Relaxed point defects in Cs4Ge3I10 (I4/mmm)

Each is one defect in a periodic cell, named by the atoms that it adds and removes. Nearby atoms may have rearranged, and its site needn't be the most stable one. Unless it was free, the lattice is the bulk crystal's, which may come from another functional.

One Ge vacancy (Cs16Ge11I40), relaxed in r2SCAN+rVV10:
67
Lattice="11.7309 0 0 -17.5963 -11.7309 0 -2.9327 -2.9327 -21.1587" pbc="T T T"
I -14.639 -11.883 -21.156
I -8.809 -11.638 -21.153
Ge -8.961 -8.927 -21.152
Ge -3.106 -8.667 -21.155
I 2.933 -5.76 -21.156
I 5.714 -2.963 -21.152
I -11.709 -8.859 -21.149
Cs -11.711 -11.769 -18.304
Cs -5.909 -11.748 -18.311
Cs -5.854 -5.866 -18.294
Cs -0.045 -5.878 -18.313
I 2.889 -2.974 -18.311
I -2.924 -2.933 -18.274
I -2.966 -8.874 -18.226
I -8.805 -8.766 -18.229
Ge -2.818 -2.824 -15.482
I -8.823 -11.755 -15.409
I -2.959 -5.912 -15.367
I -0.025 -2.956 -15.416
I 5.824 -2.95 -15.363
I -14.682 -11.773 -15.284
I -11.768 -8.813 -15.345
I -5.903 -8.828 -15.287
I 2.917 -5.891 -15.295
Ge -2.811 -8.681 -15.159
Ge -8.681 -8.677 -15.149
Ge 3.061 -2.812 -15.127
Cs -11.624 -11.757 -12.733
Cs -5.966 -11.805 -12.714
Cs -5.775 -5.816 -12.715
Cs -0.072 -5.79 -12.732
I -8.788 -8.759 -12.252
I -2.841 -8.728 -12.254
I 2.999 -2.903 -12.291
I -2.938 -2.918 -12.202
I -5.811 -11.698 -8.974
I -11.737 -11.694 -8.862
I -5.872 -5.864 -8.897
I 0.054 -5.841 -8.903
Cs -2.86 -2.905 -8.466
Cs -3.037 -8.87 -8.423
Cs -8.705 -8.836 -8.431
Cs 2.844 -2.863 -8.419
Ge -11.614 -11.614 -6.027
Ge -5.757 -5.751 -5.994
Ge 0.111 -5.755 -5.989
I -11.758 -8.848 -5.859
I -2.98 -5.902 -5.853
I 5.838 -2.965 -5.866
I -8.849 -11.757 -5.826
I 2.887 -5.884 -5.824
I -0.037 -2.984 -5.805
I -14.698 -11.76 -5.716
Ge -5.759 -11.628 -5.672
I -5.898 -8.83 -5.746
I -5.879 -11.735 -2.885
I -0.025 -5.939 -2.93
I -5.893 -5.841 -2.925
Cs -2.926 -2.933 -2.867
I -11.763 -11.773 -2.846
Cs -8.785 -8.84 -2.849
Cs -2.98 -8.82 -2.839
Cs 2.882 -2.95 -2.842
I -2.918 -5.833 -0.008
I -0.014 -3.031 0.002
I 3.056 -0.006 -0.004
Ge 5.851 -0.016 0.001

Ga in place of one Ge atom (Cs16GaGe11I40, charge -1), relaxed in r2SCAN+rVV10:
68
Lattice="-11.7309 0 0 -5.8654 11.7309 0 2.9327 -2.9327 -21.1587" pbc="T T T"
Ge -8.794 2.928 -21.126
Ge -2.928 2.932 -21.125
Ge -14.66 8.795 -21.059
Ge -8.797 8.795 -21.122
I -14.662 8.801 -18.288
Cs -5.86 -0.022 -18.225
Cs -0.001 -0.027 -18.22
I -8.801 2.946 -18.233
I -2.934 2.909 -18.232
Cs -11.728 5.884 -18.22
Cs -5.869 5.884 -18.224
I -8.805 8.801 -18.248
I -8.799 0.042 -15.313
I -2.931 -0.011 -15.289
I -11.727 2.933 -15.298
I -5.861 2.937 -15.304
I -2.918 5.82 -15.319
I -8.801 5.878 -15.3
I -11.701 8.81 -15.319
I -5.897 8.785 -15.335
Ge -8.802 8.797 -15.16
Ge -8.79 2.894 -15.141
Ge -2.924 2.964 -15.14
Ga -14.666 8.794 -15.101
Cs 0.032 -0.073 -12.752
Cs -5.891 -0.055 -12.738
Cs -11.759 5.934 -12.746
Cs -5.834 5.927 -12.742
I -8.782 2.923 -12.234
I -2.929 2.942 -12.234
I -8.801 8.783 -12.225
I -14.66 8.782 -12.088
I -0.012 0.019 -8.982
I -5.888 5.851 -8.951
I -5.853 0.027 -8.949
I -11.73 5.86 -8.945
Cs -8.809 2.918 -8.47
Cs -2.924 2.92 -8.472
Cs -8.794 8.816 -8.471
Cs -14.677 8.815 -8.394
Ge -5.865 0.006 -5.988
Ge -0.004 0.009 -5.955
Ge -11.737 5.869 -5.999
Ge -5.874 5.869 -6
I -8.8 0.01 -5.871
I -2.939 0.008 -5.877
I -11.73 2.941 -5.871
I -5.866 2.932 -5.864
I -8.799 5.861 -5.865
I -2.933 5.857 -5.866
I -11.723 8.798 -5.874
I -5.876 8.796 -5.875
I -5.861 -0.008 -2.987
I -0.005 -0.002 -3.038
I -11.727 5.876 -2.981
I -5.857 5.868 -2.977
Cs -8.8 2.926 -2.872
Cs -2.925 2.926 -2.869
Cs -14.669 8.801 -2.873
Cs -8.794 8.803 -2.871
I -8.795 -0.004 -0.042
I -2.931 -0.001 -0.032
I -11.731 2.932 -0.029
I -5.869 2.928 -0.027
I -14.658 5.861 -0.003
I -8.792 5.862 -0.008
I -11.73 8.796 -0.009
I -5.866 8.792 -0.017

Ga in place of one Ge atom (Cs16GaGe11I40, charge +1), relaxed in r2SCAN+rVV10:
68
Lattice="-11.7309 0 0 -5.8654 11.7309 0 2.9327 -2.9327 -21.1587" pbc="T T T"
I -0.001 2.856 -21.152
I -8.907 5.82 -21.151
I -2.974 5.767 -21.153
I -0.079 -2.886 -21.117
Ge -2.752 -2.75 -21.145
I -2.966 -0.023 -21.135
I -5.876 2.946 -21.147
Ge -8.801 3.114 -21.149
Ge -2.959 3.056 -21.148
I -14.737 8.729 -18.603
Cs -0.05 0.045 -18.268
Cs -5.934 5.815 -18.307
Cs -5.782 0.078 -18.213
I -8.8 2.912 -18.203
I -2.942 2.931 -18.189
Cs -11.743 5.747 -18.24
I -8.838 8.79 -18.198
I -8.778 -0.009 -15.363
I -11.749 8.806 -15.355
I -5.851 8.809 -15.385
I -2.927 0.013 -15.302
I -11.724 2.943 -15.311
I -5.86 2.957 -15.296
I -8.795 5.868 -15.314
I -2.936 5.896 -15.341
Ge -8.782 2.949 -15.158
Ge -2.92 2.959 -15.157
Ge -8.767 8.815 -15.18
Ge -14.629 8.823 -15.037
Cs -5.819 0.037 -12.707
Cs -0.012 0.032 -12.747
Cs -11.693 5.852 -12.718
Cs -5.894 5.865 -12.721
I -14.665 8.828 -12.274
I -8.793 2.909 -12.233
I -2.905 2.955 -12.222
I -8.767 8.815 -12.239
I -5.875 -0.004 -8.905
I 0.035 0.001 -8.875
I -11.749 5.866 -8.914
I -5.857 5.943 -8.913
Cs -8.765 2.955 -8.431
Cs -2.957 2.962 -8.432
Cs -14.632 8.783 -8.401
Cs -8.834 8.783 -8.433
Ge 0.028 0.022 -6.111
Ge -5.84 0.022 -5.967
Ge -11.739 5.884 -5.988
Ge -5.874 5.899 -5.988
I -5.859 2.94 -5.87
I -8.803 5.867 -5.851
I -8.818 0.005 -5.763
I -2.92 0.003 -5.797
I -11.725 2.914 -5.795
I -2.938 5.85 -5.83
I -11.728 8.795 -5.818
I -5.876 8.817 -5.785
I -5.867 0.001 -2.946
Cs -8.696 3.006 -2.931
Cs -2.989 2.966 -2.874
I -11.729 5.841 -2.938
I -5.869 5.847 -2.945
Cs -14.674 8.662 -2.903
Cs -8.873 8.738 -2.831
I -0.123 -0.087 -2.547
Ga -11.275 0.354 -0.003
I -11.545 2.921 -0.013
I -14.654 11.479 -0.024

Ga in place of one Ge atom (Cs36GaGe26I90, atomic moments summing to 0.7 μB), relaxed in r2SCAN+rVV10:
153
Lattice="17.5963 0 0 0 17.5963 0 8.7982 8.7982 21.1587" pbc="T T T"
I 8.799 0.001 -0.002
Ge 11.733 0.003 0
I 14.665 0.001 0
I 5.869 2.93 0
Ge -0.001 5.865 0.002
Ge 5.866 5.865 0
I 8.798 5.861 0.001
Ge 11.731 5.866 -0.001
I 14.663 5.86 -0.002
I 0.001 8.799 -0.001
I 5.862 8.798 0.001
Ge 0.002 11.732 0
Ge 5.866 11.73 -0.002
I 8.799 11.735 -0.002
I 0.001 14.664 0.001
I 5.86 14.661 0.002
Ge 5.866 17.594 0.002
Ge 17.598 17.597 0.029
Cs 2.933 2.929 2.866
Cs 8.798 2.929 2.866
Cs 14.665 2.933 2.864
Cs 2.929 8.797 2.866
Cs 8.798 8.798 2.862
Cs 14.667 8.797 2.866
I 5.865 11.726 2.949
I 11.736 11.733 2.947
I 17.594 11.73 2.95
Cs 2.931 14.664 2.866
Cs 8.798 14.666 2.865
Cs 14.664 14.665 2.865
I 11.732 17.595 2.949
I 5.865 5.864 2.951
I 11.729 5.868 2.951
I 17.596 5.87 2.953
I 5.871 17.592 2.953
I 17.598 17.597 2.962
I 5.875 2.93 5.841
I 11.736 2.936 5.838
I 17.598 2.911 5.831
I 2.932 5.871 5.841
I 8.799 5.864 5.849
I 14.665 5.861 5.843
I 5.864 8.796 5.843
I 11.734 8.798 5.844
I 17.599 8.798 5.839
I 2.934 11.736 5.838
I 8.799 11.729 5.839
I 14.666 11.723 5.844
I 5.87 14.662 5.844
I 11.728 14.668 5.84
I 17.592 14.687 5.832
I 2.911 17.593 5.833
I 8.8 17.597 5.836
I 14.69 17.597 5.831
Ge 17.6 5.843 5.994
Ge 5.869 5.858 5.998
Ge 11.735 5.861 5.996
Ge 5.87 11.725 5.993
Ge 11.736 11.729 5.992
Ge 17.6 11.744 5.991
Ge 5.85 17.589 5.995
Ge 11.755 17.595 5.991
Ga 17.601 17.594 6.012
Cs 8.799 8.797 8.436
Cs 14.67 8.795 8.431
Cs 20.527 8.797 8.429
Cs 8.8 14.668 8.43
Cs 14.667 14.672 8.423
Cs 20.526 14.665 8.425
Cs 8.801 20.523 8.43
Cs 14.669 20.527 8.428
Cs 20.53 20.52 8.424
I 17.6 5.846 8.918
I 5.862 5.857 8.927
I 11.733 5.861 8.924
I 5.866 11.723 8.92
I 11.735 11.732 8.918
I 17.603 11.737 8.916
I 5.856 17.596 8.919
I 11.744 17.601 8.915
I 17.598 17.595 8.889
I 8.794 8.8 12.243
I 14.666 8.797 12.238
I 20.532 8.799 12.234
I 8.794 14.667 12.239
I 14.661 14.671 12.235
I 20.528 14.674 12.234
I 8.793 20.539 12.235
I 14.663 20.535 12.231
I 20.529 20.534 12.226
Cs 5.867 5.869 12.724
Cs 11.729 5.868 12.722
Cs 17.596 5.869 12.72
Cs 5.865 11.733 12.722
Cs 11.729 11.732 12.723
Cs 17.596 11.732 12.72
Cs 5.865 17.599 12.722
Cs 11.729 17.6 12.719
Cs 17.596 17.6 12.711
Ge 8.797 8.805 15.17
Ge 14.662 8.804 15.165
Ge 20.529 8.805 15.161
Ge 8.795 14.67 15.165
Ge 14.663 14.672 15.162
Ge 20.525 14.671 15.162
Ge 8.797 20.536 15.161
Ge 14.662 20.535 15.159
Ge 20.526 20.535 15.156
I 11.732 8.801 15.313
I 17.597 8.798 15.324
I 23.465 8.805 15.319
I 8.796 11.732 15.318
I 14.665 11.734 15.31
I 20.528 11.733 15.312
I 11.733 14.668 15.31
I 17.598 14.669 15.312
I 23.46 14.66 15.318
I 8.796 17.598 15.321
I 14.663 17.6 15.313
I 20.53 17.598 15.313
I 11.733 20.531 15.312
I 17.597 20.532 15.308
I 23.463 20.534 15.308
I 8.803 23.465 15.319
I 14.66 23.462 15.318
I 20.532 23.463 15.31
I 8.794 8.794 18.225
I 14.658 8.801 18.21
I 20.531 8.801 18.207
I 8.801 14.66 18.21
I 14.663 14.664 18.208
I 20.527 14.668 18.207
I 8.801 20.532 18.207
I 14.667 20.527 18.205
I 20.53 20.533 18.205
Cs 11.732 11.731 18.296
Cs 17.597 11.732 18.295
Cs 23.463 11.732 18.296
Cs 11.732 17.597 18.294
Cs 17.597 17.597 18.295
Cs 23.463 17.598 18.294
Cs 11.732 23.462 18.295
Cs 17.597 23.463 18.294
Cs 23.463 23.462 18.296
I 11.732 8.798 21.155
I 8.799 11.732 21.155
I 20.534 11.733 21.155
I 11.729 14.666 21.156
I 20.534 17.597 21.156
I 11.733 20.533 21.155
Ge 20.53 20.53 21.156
I 23.464 20.527 21.155
I 20.528 23.465 21.155
